Relaxed structures: P4/mbm Nb3B2(100) on I41md TaP(101)

6 cells of Nb3B2(100) on 6 of TaP(101), with [010] along [1-1-1]; the film is strained by +0.3% and −4.0% in the plane and +1.2% along its normal. The learned potential PET-MAD placed the film on the substrate, for up to three pairs of terminations. DFT then relaxed up to 6 Å on each side of the interface, with the rest of the substrate held and the rest of the film rigid, and the same atoms of each slab alone.

The interface (48 B, 72 Nb, 48 P and 48 Ta atoms), relaxed in r2SCAN+rVV10:
216
Lattice="1.6588 5.9123 0 -18.2473 5.9123 0 0 0 38.4" pbc="T T F"
P -4.989 1.774 6.885
P -1.671 1.774 6.885
P -16.601 7.686 6.885
P -13.283 7.686 6.885
P -9.966 7.686 6.885
P -6.648 7.686 6.885
Ta -16.588 5.642 8.118
Ta -13.27 5.642 8.118
Ta -9.953 5.642 8.118
Ta -6.635 5.642 8.118
Ta -3.317 5.642 8.118
Ta 0 5.642 8.118
Ta -6.636 2.275 8.74
Ta -3.318 2.275 8.74
Ta 0 2.275 8.74
Ta -14.93 8.188 8.74
Ta -11.612 8.188 8.74
Ta -8.294 8.188 8.74
P -11.611 4.146 9.219
P -8.294 4.146 9.219
P -4.976 4.146 9.219
P -1.658 4.146 9.219
P -16.588 10.058 9.219
P -13.27 10.058 9.219
P -1.66 0.973 10.151
P -16.589 6.885 10.151
P -13.272 6.885 10.151
P -9.954 6.885 10.151
P -6.636 6.885 10.151
P -3.319 6.885 10.151
Ta -13.27 4.569 11.147
Ta -9.952 4.569 11.147
Ta -6.635 4.569 11.147
Ta -3.317 4.569 11.147
Ta 0.001 4.569 11.147
Ta -14.929 10.481 11.147
Ta -3.317 1.401 11.967
Ta 0 1.401 11.967
Ta -14.929 7.313 11.967
Ta -11.611 7.313 11.967
Ta -8.294 7.313 11.967
Ta -4.976 7.313 11.967
P -8.294 3.214 12.478
P -4.977 3.214 12.478
P -1.659 3.214 12.478
P -16.588 9.126 12.478
P -13.271 9.126 12.478
P -9.953 9.126 12.478
P -16.588 5.937 13.274
P -13.271 5.937 13.274
P -9.953 5.937 13.274
P -6.635 5.937 13.274
P -3.318 5.937 13.274
P 0 5.937 13.274
Ta -6.648 3.633 14.305
Ta -3.31 3.655 14.309
Ta -9.968 3.621 14.355
Ta 0.037 3.701 14.36
Ta -14.911 9.593 14.392
Ta -11.64 9.555 14.373
Ta 0.037 0.567 15.095
Ta -4.978 6.371 15.083
Ta -1.635 6.456 15.063
Ta -11.65 6.264 15.206
Ta -8.304 6.298 15.171
Ta -14.944 6.399 15.175
P -4.981 2.285 15.619
P -10.015 8.117 15.611
P -6.621 8.154 15.624
P -1.609 2.379 15.68
P -13.255 8.161 15.741
P -16.563 8.292 15.797
P -3.32 5.035 16.348
P -6.548 4.877 16.42
P 0.033 5.19 16.407
P -9.966 4.866 16.535
P -14.931 11.022 16.525
P -13.376 4.922 16.572
Ta -3.354 2.837 17.433
Ta -8.357 8.437 17.391
Ta -6.567 2.538 17.503
Ta -0.026 3.069 17.631
Ta -11.523 8.335 17.622
Ta -14.819 8.761 17.65
P -7.515 6.18 17.947
Ta -1.767 5.769 18.017
Ta -0.015 0.145 18.138
Ta -4.939 5.494 18.157
Ta -12.014 5.093 18.644
Ta -15.277 5.753 18.596
P -1.793 1.844 19.008
P -13.32 7.196 19.019
Ta -8.896 4.349 19.074
P -10.087 6.527 19.059
P -16.638 7.853 19.121
P -4.962 3.37 19.301
Nb -6.504 7.555 19.82
Nb -3.432 6.89 19.871
Nb -12.684 9.468 19.902
Nb -15.835 10.196 19.927
Nb -9.522 8.677 19.971
Nb -0.35 5.504 20.116
B -13.67 5.749 20.554
B -16.802 6.558 20.619
B -10.583 4.894 20.735
B -1.639 1.801 20.924
B -7.606 3.832 20.902
Nb -2.59 4.07 20.903
B -4.576 2.882 21.07
Nb -5.612 5.126 21.13
Nb -11.685 7.111 21.064
Nb -14.771 7.954 21.068
Nb 0.407 3.012 21.227
Nb -8.617 6.179 21.212
Nb -13.915 10.92 21.938
Nb -12.513 4.125 21.964
Nb -6.466 2.098 22.11
Nb -9.463 3.133 22.06
Nb 1.281 5.936 22.087
Nb -1.782 6.986 22.139
B -3.772 5.832 22.437
B -12.875 8.784 22.423
B -0.759 4.792 22.489
B -6.782 6.852 22.496
B -9.834 7.867 22.465
B -15.923 9.705 22.459
Nb -10.48 5.54 23.122
Nb -13.532 6.471 23.077
Nb -16.574 7.409 23.117
Nb -1.392 2.52 23.166
Nb -4.391 3.564 23.198
Nb -7.431 4.545 23.19
B -0.355 6.072 23.829
B -3.403 7.102 23.837
B -6.435 8.1 23.831
B -9.473 9.102 23.79
B -12.515 10.048 23.757
B -15.541 10.982 23.783
Nb -11.482 7.896 24.236
Nb -14.517 8.832 24.234
Nb 0.685 3.895 24.273
Nb -2.355 4.911 24.277
Nb -5.396 5.915 24.287
Nb -8.441 6.915 24.278
Nb -0.141 0.953 25.145
Nb -12.312 4.923 25.134
Nb -15.346 5.886 25.124
Nb -3.187 1.954 25.166
Nb -6.231 2.95 25.166
Nb -9.277 3.943 25.154
B -1.183 3.149 25.622
B -4.224 4.134 25.622
B -7.265 5.12 25.622
B -10.306 6.105 25.622
B -13.348 7.091 25.622
B -16.389 8.076 25.622
Nb -0.534 5.479 26.279
Nb -3.575 6.464 26.279
Nb -6.617 7.45 26.279
Nb -9.658 8.435 26.279
Nb -12.699 9.42 26.279
Nb -15.74 10.406 26.279
B -1.547 1.895 26.903
B -4.588 2.88 26.903
B -7.63 3.866 26.903
B -10.671 4.851 26.903
B -13.712 5.837 26.903
B -16.753 6.822 26.903
Nb 0.461 3.105 27.399
Nb -2.58 4.09 27.399
Nb -5.622 5.076 27.399
Nb -8.663 6.061 27.399
Nb -11.704 7.046 27.399
Nb -14.745 8.032 27.399
Nb -0.375 0.127 28.255
Nb -3.417 1.112 28.255
Nb -6.458 2.098 28.255
Nb -9.499 3.083 28.255
Nb -12.54 4.069 28.255
Nb -15.581 5.054 28.255
B -0.717 4.863 28.769
B -3.759 5.848 28.769
B -6.8 6.834 28.769
B -9.841 7.819 28.769
B -12.882 8.804 28.769
B -15.924 9.79 28.769
Nb -1.366 2.537 29.355
Nb -4.407 3.522 29.355
Nb -7.448 4.508 29.355
Nb -10.489 5.493 29.355
Nb -13.531 6.479 29.355
Nb -16.572 7.464 29.355
B -0.346 6.143 30.004
B -3.388 7.128 30.004
B -6.429 8.114 30.004
B -9.47 9.099 30.004
B -12.511 10.084 30.004
B -15.552 11.07 30.004
Nb 0.705 3.974 30.572
Nb -2.336 4.96 30.572
Nb -5.378 5.945 30.572
Nb -8.419 6.93 30.572
Nb -11.46 7.916 30.572
Nb -14.501 8.901 30.572
Nb -0.159 1.044 31.343
Nb -3.2 2.029 31.343
Nb -6.242 3.015 31.343
Nb -9.283 4 31.343
Nb -12.324 4.986 31.343
Nb -15.365 5.971 31.343
B -1.218 3.089 31.58
B -4.259 4.074 31.58
B -7.3 5.06 31.58
B -10.342 6.045 31.58
B -13.383 7.03 31.58
B -16.424 8.016 31.58

The strained slab of P4/mbm Nb3B2(100) alone (48 B and 72 Nb atoms), relaxed in r2SCAN+rVV10:
120
Lattice="1.6588 5.9123 0 -18.2473 5.9123 0 0 0 25.6" pbc="T T F"
Nb -0.438 5.632 7.019
Nb -3.498 6.652 7.014
Nb -6.506 7.619 7.014
Nb -9.574 8.6 7.019
Nb -12.609 9.596 7.015
Nb -15.643 10.589 7.013
B -1.543 1.852 7.855
B -4.581 2.84 7.857
B -7.625 3.824 7.856
B -10.663 4.809 7.856
B -13.708 5.796 7.856
B -16.745 6.781 7.857
Nb 0.452 3.073 8.085
Nb -2.587 4.061 8.085
Nb -5.63 5.042 8.084
Nb -8.67 6.033 8.085
Nb -11.712 7.014 8.084
Nb -14.753 8.002 8.085
Nb 1.287 6.018 9.025
Nb -1.754 7.003 9.024
Nb -4.795 7.989 9.028
Nb -7.836 8.974 9.025
Nb -10.877 9.959 9.024
Nb -13.918 10.944 9.029
B -0.72 4.832 9.399
B -3.762 5.819 9.398
B -6.802 6.804 9.398
B -9.844 7.789 9.398
B -12.885 8.775 9.398
B -15.926 9.761 9.398
Nb -1.352 2.557 10.134
Nb -4.391 3.542 10.135
Nb -7.435 4.528 10.135
Nb -10.474 5.513 10.134
Nb -13.516 6.499 10.135
Nb -16.557 7.484 10.135
B -0.348 6.107 10.793
B -3.388 7.092 10.794
B -6.43 8.078 10.795
B -9.471 9.063 10.793
B -12.512 10.048 10.794
B -15.553 11.034 10.795
Nb 0.693 3.937 11.236
Nb -2.348 4.923 11.236
Nb -5.389 5.908 11.236
Nb -8.43 6.894 11.236
Nb -11.472 7.879 11.236
Nb -14.513 8.864 11.236
Nb -0.141 0.974 12.129
Nb -3.182 1.959 12.129
Nb -6.223 2.945 12.129
Nb -9.264 3.93 12.129
Nb -12.305 4.916 12.129
Nb -15.347 5.901 12.129
B -1.176 3.153 12.602
B -4.217 4.138 12.602
B -7.259 5.124 12.602
B -10.3 6.109 12.602
B -13.341 7.095 12.602
B -16.382 8.08 12.602
Nb -0.528 5.483 13.259
Nb -3.569 6.468 13.259
Nb -6.61 7.454 13.259
Nb -9.651 8.439 13.259
Nb -12.693 9.424 13.259
Nb -15.734 10.41 13.259
B -1.541 1.899 13.883
B -4.582 2.884 13.883
B -7.623 3.87 13.883
B -10.664 4.855 13.883
B -13.706 5.84 13.883
B -16.747 6.826 13.883
Nb 0.467 3.109 14.38
Nb -2.574 4.094 14.38
Nb -5.615 5.08 14.38
Nb -8.656 6.065 14.38
Nb -11.698 7.05 14.38
Nb -14.739 8.036 14.38
Nb -0.369 0.131 15.235
Nb -3.41 1.116 15.235
Nb -6.451 2.102 15.235
Nb -9.492 3.087 15.235
Nb -12.534 4.072 15.235
Nb -15.575 5.058 15.235
B -0.711 4.867 15.749
B -3.752 5.852 15.749
B -6.793 6.837 15.749
B -9.835 7.823 15.749
B -12.876 8.808 15.749
B -15.917 9.794 15.749
Nb -1.359 2.541 16.336
Nb -4.4 3.526 16.336
Nb -7.442 4.512 16.336
Nb -10.483 5.497 16.336
Nb -13.524 6.482 16.336
Nb -16.565 7.468 16.336
B -0.34 6.147 16.984
B -3.381 7.132 16.984
B -6.422 8.118 16.984
B -9.463 9.103 16.984
B -12.505 10.088 16.984
B -15.546 11.074 16.984
Nb 0.711 3.978 17.553
Nb -2.33 4.963 17.553
Nb -5.371 5.949 17.553
Nb -8.412 6.934 17.553
Nb -11.453 7.92 17.553
Nb -14.495 8.905 17.553
Nb -0.153 1.048 18.324
Nb -3.194 2.033 18.324
Nb -6.235 3.019 18.324
Nb -9.276 4.004 18.324
Nb -12.317 4.989 18.324
Nb -15.359 5.975 18.324
B -1.211 3.093 18.561
B -4.253 4.078 18.561
B -7.294 5.064 18.561
B -10.335 6.049 18.561
B -13.376 7.034 18.561
B -16.417 8.02 18.561

The interface (48 B, 72 Nb, 48 P and 48 Ta atoms), relaxed in r2SCAN+rVV10:
216
Lattice="1.6588 5.9123 0 -18.2473 5.9123 0 0 0 38.4" pbc="T T F"
P -4.989 1.774 6.859
P -1.671 1.774 6.859
P -16.601 7.686 6.859
P -13.283 7.686 6.859
P -9.966 7.686 6.859
P -6.648 7.686 6.859
Ta -16.588 5.642 8.092
Ta -13.27 5.642 8.092
Ta -9.953 5.642 8.092
Ta -6.635 5.642 8.092
Ta -3.317 5.642 8.092
Ta 0 5.642 8.092
Ta -6.636 2.275 8.714
Ta -3.318 2.275 8.714
Ta 0 2.275 8.714
Ta -14.93 8.188 8.714
Ta -11.612 8.188 8.714
Ta -8.294 8.188 8.714
P -11.611 4.146 9.193
P -8.294 4.146 9.193
P -4.976 4.146 9.193
P -1.658 4.146 9.193
P -16.588 10.058 9.193
P -13.27 10.058 9.193
P -1.66 0.973 10.125
P -16.589 6.885 10.125
P -13.272 6.885 10.125
P -9.954 6.885 10.125
P -6.636 6.885 10.125
P -3.319 6.885 10.125
Ta -13.27 4.569 11.121
Ta -9.952 4.569 11.121
Ta -6.635 4.569 11.121
Ta -3.317 4.569 11.121
Ta 0.001 4.569 11.121
Ta -14.929 10.481 11.121
Ta -3.317 1.401 11.94
Ta 0 1.401 11.94
Ta -14.929 7.313 11.94
Ta -11.611 7.313 11.94
Ta -8.294 7.313 11.94
Ta -4.976 7.313 11.94
P -8.294 3.214 12.452
P -4.977 3.214 12.452
P -1.659 3.214 12.452
P -16.588 9.126 12.452
P -13.271 9.126 12.452
P -9.953 9.126 12.452
P -16.588 5.937 13.248
P -13.271 5.937 13.248
P -9.953 5.937 13.248
P -6.635 5.937 13.248
P -3.318 5.937 13.248
P 0 5.937 13.248
Ta -0.02 3.614 14.307
Ta -9.913 3.677 14.34
Ta -14.962 9.5 14.278
Ta -11.61 9.573 14.311
Ta -6.606 3.705 14.387
Ta -3.313 3.668 14.365
Ta -14.982 6.29 15.053
Ta -11.578 6.415 15.05
Ta -1.685 6.367 15.143
Ta -8.244 6.493 15.09
Ta -4.963 6.464 15.126
Ta -0.041 0.306 15.152
P -13.279 8.14 15.511
P -16.658 8.066 15.557
P -1.641 2.21 15.653
P -9.935 8.287 15.697
P -4.955 2.356 15.793
P -6.589 8.309 15.805
P -13.299 5.104 16.36
P -9.876 5.128 16.362
P -0.122 4.854 16.486
P -3.357 5.068 16.519
P -6.596 5.161 16.524
P -14.989 10.646 16.475
Ta -14.926 8.121 17.336
Ta -11.8 8.784 17.399
Ta 0.088 2.434 17.513
Ta -3.131 2.764 17.582
Ta -8.323 8.904 17.59
Ta -6.564 2.978 17.758
Ta -11.571 5.704 18.016
Ta -8.352 5.844 18.188
Ta -1.789 5.461 18.407
Ta -4.958 5.877 18.357
Ta -16.853 10.838 18.412
P -16.551 6.505 18.764
P -1.544 1.121 18.894
P -10.218 7.754 18.905
Ta -14.086 10.023 18.853
P -4.783 1.626 19.02
P -6.782 7.605 19.14
P -13.487 4.971 19.231
Nb -12.856 7.35 20.062
Nb -0.824 3.245 20.151
Nb -3.927 3.94 20.181
Nb -15.969 8.383 20.169
Nb -6.907 4.914 20.335
Nb -9.983 5.825 20.408
B 1.118 4.308 20.757
B -1.977 5.1 20.753
B -4.944 5.915 20.79
B -7.971 6.917 20.773
B -10.824 7.982 20.838
Nb -18.066 6.547 20.948
B -13.973 9.194 20.911
Nb -2.949 1.468 21.009
Nb -6.032 2.336 21.11
Nb -8.964 3.343 21.096
Nb -15.004 5.604 21.114
Nb -12.037 4.412 21.159
B 0.776 2.951 21.92
B -2.273 3.808 21.933
B -14.4 7.861 21.935
B -5.301 4.687 21.987
B -8.328 5.688 22.041
B -11.38 6.758 21.995
Nb -0.253 5.111 22.427
Nb -3.3 5.982 22.444
Nb -6.33 6.929 22.483
Nb -9.311 7.94 22.487
Nb -12.363 9.041 22.476
Nb -15.434 10.087 22.453
Nb -1.082 2.081 23.218
Nb -16.283 7.058 23.233
Nb -4.127 2.997 23.258
Nb -7.164 3.966 23.292
Nb -10.202 4.971 23.309
Nb -13.229 6.035 23.253
B 1.623 5.866 23.733
B -1.42 6.802 23.717
B -4.46 7.751 23.731
B -7.487 8.744 23.747
B -13.571 10.793 23.74
B -10.525 9.761 23.75
Nb 0.966 3.51 24.387
Nb -2.071 4.456 24.397
Nb -5.105 5.41 24.418
Nb -8.141 6.399 24.433
Nb -11.189 7.419 24.421
Nb -14.229 8.439 24.399
B 0.329 1.179 25.012
B -2.704 2.135 25.013
B -5.745 3.101 25.034
B -8.792 4.089 25.046
B -11.837 5.099 25.043
B -14.878 6.11 25.023
Nb -0.014 5.875 25.52
Nb -3.055 6.86 25.52
Nb -6.096 7.846 25.52
Nb -9.137 8.831 25.52
Nb -12.179 9.817 25.52
Nb -15.22 10.802 25.52
Nb -0.844 2.919 26.414
Nb -3.885 3.905 26.414
Nb -6.926 4.89 26.414
Nb -9.968 5.875 26.414
Nb -13.009 6.861 26.414
Nb -16.05 7.846 26.414
B -1.88 5.096 26.872
B -4.921 6.082 26.872
B -7.963 7.067 26.872
B -11.004 8.053 26.872
B -14.045 9.038 26.872
B -17.086 10.023 26.872
Nb 0.148 0.522 27.514
Nb -2.893 1.507 27.514
Nb -5.934 2.493 27.514
Nb -8.975 3.478 27.514
Nb -12.017 4.463 27.514
Nb -15.058 5.449 27.514
B 0.801 2.861 28.179
B -2.24 3.847 28.179
B -5.282 4.832 28.179
B -8.323 5.818 28.179
B -11.364 6.803 28.179
B -14.405 7.788 28.179
Nb -0.247 5.027 28.635
Nb -3.288 6.013 28.635
Nb -6.329 6.998 28.635
Nb -9.37 7.983 28.635
Nb -12.412 8.969 28.635
Nb -15.453 9.954 28.635
Nb -1.064 2.076 29.485
Nb -4.105 3.061 29.485
Nb -7.146 4.047 29.485
Nb -10.187 5.032 29.485
Nb -13.229 6.018 29.485
Nb -16.27 7.003 29.485
B 1.611 5.742 29.92
B -1.43 6.728 29.92
B -4.472 7.713 29.92
B -7.513 8.698 29.92
B -10.554 9.684 29.92
B -13.595 10.669 29.92
Nb 0.956 3.481 30.788
Nb -2.086 4.466 30.788
Nb -5.127 5.452 30.788
Nb -8.168 6.437 30.788
Nb -11.209 7.422 30.788
Nb -14.251 8.408 30.788
B -2.713 2.058 31.104
B -5.754 3.043 31.104
B -8.795 4.028 31.104
B -11.836 5.014 31.104
B -14.878 5.999 31.104
B -17.919 6.984 31.104
Nb 0.025 6.044 31.62
Nb -3.017 7.03 31.62
Nb -6.058 8.015 31.62
Nb -9.099 9 31.62
Nb -12.14 9.986 31.62
Nb -15.181 10.971 31.62

The strained slab of P4/mbm Nb3B2(100) alone (48 B and 72 Nb atoms), relaxed in r2SCAN+rVV10:
120
Lattice="1.6588 5.9123 0 -18.2473 5.9123 0 0 0 25.6" pbc="T T F"
Nb -0.841 2.966 7.137
Nb -3.882 3.951 7.137
Nb -6.923 4.937 7.137
Nb -9.964 5.922 7.137
Nb -13.005 6.907 7.137
Nb -16.047 7.893 7.137
B -1.926 4.889 7.634
B -4.968 5.874 7.634
B -8.009 6.859 7.634
B -11.05 7.845 7.634
B -14.091 8.83 7.634
B -17.132 9.816 7.634
Nb 0.095 0.39 7.963
Nb -2.946 1.375 7.963
Nb -5.987 2.361 7.963
Nb -9.029 3.346 7.963
Nb -12.07 4.332 7.963
Nb -15.111 5.317 7.963
B -2.289 3.648 8.836
B -5.33 4.634 8.836
B -8.372 5.619 8.836
B -11.413 6.605 8.836
B -14.454 7.59 8.836
B -17.495 8.575 8.836
Nb -0.256 4.956 9.252
Nb -3.297 5.941 9.252
Nb -6.339 6.926 9.252
Nb -9.38 7.912 9.252
Nb -12.421 8.897 9.252
Nb -15.462 9.883 9.252
Nb -1.106 1.957 10.108
Nb -4.148 2.943 10.108
Nb -7.189 3.928 10.108
Nb -10.23 4.913 10.108
Nb -13.271 5.899 10.108
Nb -16.312 6.884 10.108
B 1.599 5.726 10.563
B -1.442 6.711 10.563
B -4.483 7.696 10.563
B -7.524 8.682 10.563
B -10.565 9.667 10.563
B -13.607 10.653 10.563
Nb 0.949 3.384 11.237
Nb -2.092 4.369 11.237
Nb -5.133 5.355 11.237
Nb -8.175 6.34 11.237
Nb -11.216 7.325 11.237
Nb -14.257 8.311 11.237
B -2.739 2.043 11.876
B -5.78 3.029 11.876
B -8.821 4.014 11.876
B -11.862 4.999 11.876
B -14.904 5.985 11.876
B -17.945 6.97 11.876
Nb -0.044 5.776 12.354
Nb -3.085 6.762 12.354
Nb -6.126 7.747 12.354
Nb -9.168 8.733 12.354
Nb -12.209 9.718 12.354
Nb -15.25 10.703 12.354
Nb -0.874 2.821 13.248
Nb -3.915 3.806 13.248
Nb -6.957 4.792 13.248
Nb -9.998 5.777 13.248
Nb -13.039 6.762 13.248
Nb -16.08 7.748 13.248
B -1.91 4.998 13.707
B -4.951 5.983 13.707
B -7.993 6.969 13.707
B -11.034 7.954 13.707
B -14.075 8.939 13.707
B -17.116 9.925 13.707
Nb 0.118 0.423 14.348
Nb -2.923 1.409 14.348
Nb -5.964 2.394 14.348
Nb -9.005 3.38 14.348
Nb -12.047 4.365 14.348
Nb -15.088 5.35 14.348
B 0.771 2.763 15.013
B -2.271 3.748 15.013
B -5.312 4.734 15.013
B -8.353 5.719 15.013
B -11.394 6.705 15.013
B -14.435 7.69 15.013
Nb -0.277 4.929 15.47
Nb -3.318 5.914 15.47
Nb -6.359 6.899 15.47
Nb -9.401 7.885 15.47
Nb -12.442 8.87 15.47
Nb -15.483 9.856 15.47
Nb -1.094 1.978 16.319
Nb -4.135 2.963 16.319
Nb -7.176 3.948 16.319
Nb -10.217 4.934 16.319
Nb -13.259 5.919 16.319
Nb -16.3 6.904 16.319
B 1.581 5.644 16.755
B -1.46 6.629 16.755
B -4.502 7.614 16.755
B -7.543 8.6 16.755
B -10.584 9.585 16.755
B -13.625 10.57 16.755
Nb 0.925 3.382 17.623
Nb -2.116 4.368 17.623
Nb -5.157 5.353 17.623
Nb -8.198 6.338 17.623
Nb -11.239 7.324 17.623
Nb -14.281 8.309 17.623
B -2.743 1.959 17.938
B -5.784 2.944 17.938
B -8.825 3.93 17.938
B -11.867 4.915 17.938
B -14.908 5.901 17.938
B -17.949 6.886 17.938
Nb -0.005 5.946 18.455
Nb -3.047 6.931 18.455
Nb -6.088 7.917 18.455
Nb -9.129 8.902 18.455
Nb -12.17 9.887 18.455
Nb -15.211 10.873 18.455

The interface (48 B, 72 Nb, 48 P and 48 Ta atoms), relaxed in r2SCAN+rVV10:
216
Lattice="1.6588 5.9123 0 -18.2473 5.9123 0 0 0 38.4" pbc="T T F"
P -4.989 1.774 6.793
P -1.671 1.774 6.793
P -16.601 7.686 6.793
P -13.283 7.686 6.793
P -9.966 7.686 6.793
P -6.648 7.686 6.793
Ta -16.588 5.642 8.026
Ta -13.27 5.642 8.026
Ta -9.953 5.642 8.026
Ta -6.635 5.642 8.026
Ta -3.317 5.642 8.026
Ta 0 5.642 8.026
Ta -6.636 2.275 8.648
Ta -3.318 2.275 8.648
Ta 0 2.275 8.648
Ta -14.93 8.188 8.648
Ta -11.612 8.188 8.648
Ta -8.294 8.188 8.648
P -11.611 4.146 9.127
P -8.294 4.146 9.127
P -4.976 4.146 9.127
P -1.658 4.146 9.127
P -16.588 10.058 9.127
P -13.27 10.058 9.127
P -1.66 0.973 10.059
P -16.589 6.885 10.059
P -13.272 6.885 10.059
P -9.954 6.885 10.059
P -6.636 6.885 10.059
P -3.319 6.885 10.059
Ta -13.27 4.569 11.055
Ta -9.952 4.569 11.055
Ta -6.635 4.569 11.055
Ta -3.317 4.569 11.055
Ta 0.001 4.569 11.055
Ta -14.929 10.481 11.055
Ta -3.317 1.401 11.874
Ta 0 1.401 11.874
Ta -14.929 7.313 11.874
Ta -11.611 7.313 11.874
Ta -8.294 7.313 11.874
Ta -4.976 7.313 11.874
P -8.294 3.214 12.386
P -4.977 3.214 12.386
P -1.659 3.214 12.386
P -16.588 9.126 12.386
P -13.271 9.126 12.386
P -9.953 9.126 12.386
P -16.588 5.937 13.182
P -13.271 5.937 13.182
P -9.953 5.937 13.182
P -6.635 5.937 13.182
P -3.318 5.937 13.182
P 0 5.937 13.182
Ta -6.658 3.648 14.225
Ta -3.318 3.635 14.226
Ta 0.006 3.647 14.245
Ta -9.971 3.662 14.271
Ta -14.911 9.563 14.253
Ta -11.598 9.574 14.286
Ta 0.009 0.509 15.007
Ta -5.01 6.315 15.034
Ta -14.901 6.398 15.046
Ta -1.673 6.365 15.022
Ta -11.589 6.403 15.085
Ta -8.322 6.375 15.074
P -5.022 2.236 15.464
P -6.657 8.166 15.512
P -1.654 2.298 15.583
P -16.563 8.22 15.603
P -13.253 8.229 15.688
P -9.951 8.232 15.692
P -3.322 4.938 16.344
P 0.01 5.042 16.315
P -14.951 10.943 16.318
P -13.207 5.03 16.418
P -6.719 4.958 16.372
P -9.95 4.998 16.455
Ta -6.668 2.642 17.309
Ta -3.461 2.686 17.337
Ta 0.064 2.827 17.467
Ta -8.126 8.614 17.496
Ta -14.94 8.733 17.558
Ta -11.594 8.758 17.697
Ta -14.986 5.414 18.096
Ta -16.627 11.523 18.052
Ta -5.043 5.019 18.199
Ta -1.594 5.406 18.179
Ta -11.537 5.572 18.314
P -3.517 6.933 18.336
Ta -8.342 5.335 18.374
P -1.723 1.595 18.578
P -6.47 6.974 18.605
P -13.371 7.237 18.837
P -16.561 7.307 18.788
P -9.821 7.38 18.771
B -13.673 9.269 19.605
B -17.004 10.135 19.849
B -7.831 7.41 19.927
B -4.583 6.451 20.028
B -10.854 8.366 20.105
Nb -7.429 2.841 20.23
Nb -10.521 3.641 20.249
B -1.679 5.4 20.335
Nb -4.192 1.785 20.387
Nb -13.476 4.63 20.356
Nb -14.957 11.258 20.379
Nb -1.342 0.466 20.582
Nb -0.646 3.38 21.089
Nb -6.6 5.564 21.081
Nb -15.82 8.277 21.102
Nb -3.57 4.5 21.18
Nb -9.697 6.463 21.158
Nb -12.684 7.387 21.238
B -5.581 3.363 21.704
B -8.627 4.339 21.665
B -11.664 5.283 21.758
B -14.733 6.188 21.752
B -17.776 7.177 21.786
B -2.534 2.321 21.86
Nb -4.543 6.98 22.276
Nb -7.613 7.945 22.258
Nb -13.684 9.787 22.262
Nb -16.742 10.735 22.329
Nb -10.651 8.894 22.362
Nb -1.538 5.926 22.474
B -5.219 4.643 22.932
B -8.243 5.612 22.903
B -14.367 7.508 22.927
B -17.392 8.474 22.932
B -2.17 3.602 23.012
B -11.291 6.543 22.992
Nb -7.218 3.437 23.424
Nb -10.248 4.391 23.441
Nb -1.124 1.404 23.522
Nb -4.188 2.451 23.488
Nb -13.309 5.355 23.482
Nb -16.346 6.302 23.464
Nb -0.311 4.338 24.339
Nb -3.371 5.36 24.349
Nb -6.394 6.358 24.306
Nb -9.424 7.327 24.325
Nb -12.486 8.297 24.325
Nb -15.526 9.265 24.309
B -1.356 6.555 24.847
B -4.402 7.546 24.796
B -7.423 8.531 24.784
B -10.469 9.503 24.808
B -13.522 10.475 24.795
B -16.553 11.461 24.808
Nb -2.358 2.977 25.469
Nb -5.399 3.963 25.469
Nb -8.44 4.948 25.469
Nb -11.482 5.933 25.469
Nb -14.523 6.919 25.469
Nb -17.564 7.904 25.469
B -1.71 5.305 26.125
B -4.752 6.291 26.125
B -7.793 7.276 26.125
B -10.834 8.261 26.125
B -13.875 9.247 26.125
B -16.916 10.232 26.125
Nb -1.365 0.584 26.568
Nb -4.406 1.57 26.568
Nb -7.447 2.555 26.568
Nb -10.489 3.541 26.568
Nb -13.53 4.526 26.568
Nb -16.571 5.511 26.568
Nb -0.537 3.545 27.472
Nb -3.578 4.53 27.472
Nb -6.619 5.516 27.472
Nb -9.661 6.501 27.472
Nb -12.702 7.487 27.472
Nb -15.743 8.472 27.472
B -2.542 2.365 27.904
B -5.583 3.35 27.904
B -8.624 4.336 27.904
B -11.665 5.321 27.904
B -14.706 6.306 27.904
B -17.748 7.292 27.904
Nb -1.532 5.926 28.591
Nb -4.574 6.912 28.591
Nb -7.615 7.897 28.591
Nb -10.656 8.882 28.591
Nb -13.697 9.868 28.591
Nb -16.738 10.853 28.591
B -2.162 3.645 29.286
B -5.203 4.63 29.286
B -8.244 5.615 29.286
B -11.286 6.601 29.286
B -14.327 7.586 29.286
B -17.368 8.572 29.286
Nb -1.13 1.483 29.667
Nb -4.171 2.468 29.667
Nb -7.212 3.454 29.667
Nb -10.253 4.439 29.667
Nb -13.294 5.424 29.667
Nb -16.336 6.41 29.667
Nb -0.298 4.426 30.584
Nb -3.339 5.412 30.584
Nb -6.381 6.397 30.584
Nb -9.422 7.383 30.584
Nb -12.463 8.368 30.584
Nb -15.504 9.353 30.584
B -1.339 6.66 30.832
B -4.38 7.646 30.832
B -7.421 8.631 30.832
B -10.462 9.617 30.832
B -13.503 10.602 30.832
B -16.545 11.587 30.832
Nb -2.438 2.833 31.68
Nb -5.479 3.818 31.68
Nb -8.52 4.804 31.68
Nb -11.561 5.789 31.68
Nb -14.602 6.775 31.68
Nb -17.643 7.76 31.68
